Relaxed point defects in SnCd14Se16 (Pma2)

Each is one defect in a periodic cell, named by the atoms that it adds and removes. Nearby atoms may have rearranged, and its site needn't be the most stable one. Unless it was free, the lattice is the bulk crystal's, which may come from another functional.

One interstitial Cu atom (Cd28CuSe32Sn2), relaxed in r2SCAN+rVV10 with the lattice free:
63
Lattice="-8.6057 0 0 -17.2114 0.0025 -12.0783 -17.2114 -17.1235 0.0036" pbc="T T T"
Cu -23.663 -2.091 -12.054
Cd -36.571 -10.87 -11.975
Cd -23.663 -6.384 -12.017
Se -36.571 -17.045 -10.872
Se -36.571 -13.193 -10.826
Se -23.663 -4.099 -10.708
Se -23.663 -0.08 -10.709
Se -32.269 -12.932 -10.582
Se -32.269 -8.589 -10.561
Se -27.966 -8.603 -10.59
Se -27.966 -4.255 -10.622
Cd -34.618 -12.907 -9.173
Cd -29.92 -12.907 -9.173
Cd -21.42 -0.019 -9.218
Cd -17.3 -0.019 -9.218
Cd -30.105 -8.602 -9.051
Cd -25.827 -8.602 -9.051
Cd -25.718 -4.249 -9.106
Cd -21.608 -4.249 -9.106
Se -34.444 -15.051 -7.608
Se -30.093 -15.051 -7.608
Se -30.109 -10.798 -7.594
Se -25.823 -10.798 -7.594
Se -25.827 -6.398 -7.593
Se -21.499 -6.398 -7.593
Se -21.495 -2.098 -7.593
Se -17.226 -2.098 -7.593
Cd -32.269 -15.035 -6.12
Cd -23.663 -10.79 -6.078
Cd -23.663 -6.436 -6.076
Cd -15.057 -2.111 -6.088
Cd -27.966 -15.052 -6.04
Cd -27.966 -10.792 -6.038
Cd -19.36 -6.399 -6.041
Cd -10.754 -2.102 -6.031
Se -23.663 -8.608 -4.586
Se -19.36 -8.588 -4.575
Se -15.057 -4.265 -4.561
Se -27.966 -12.928 -4.476
Se -23.663 -12.926 -4.531
Se -10.754 -4.249 -4.498
Se -6.452 -0.008 -4.5
Se -10.754 -0.015 -4.407
Cd -21.514 -8.608 -3.052
Cd -17.206 -8.608 -3.052
Cd -25.786 -12.933 -2.969
Cd -21.54 -12.933 -2.969
Cd -17.186 -4.277 -3.009
Cd -12.929 -4.277 -3.009
Cd -25.772 -17.083 -2.925
Cd -21.554 -17.083 -2.925
Se -21.483 -10.738 -1.509
Se -17.237 -10.738 -1.509
Se -17.178 -6.447 -1.526
Se -12.937 -6.447 -1.526
Se -8.397 -2.156 -1.384
Se -4.506 -2.156 -1.384
Se -21.402 -15.004 -1.296
Se -17.318 -15.004 -1.296
Sn -23.663 -15.026 -0.08
Cd -15.057 -10.713 -0.059
Cd -10.754 -6.494 -0.078
Sn -10.754 -2.139 -0.123
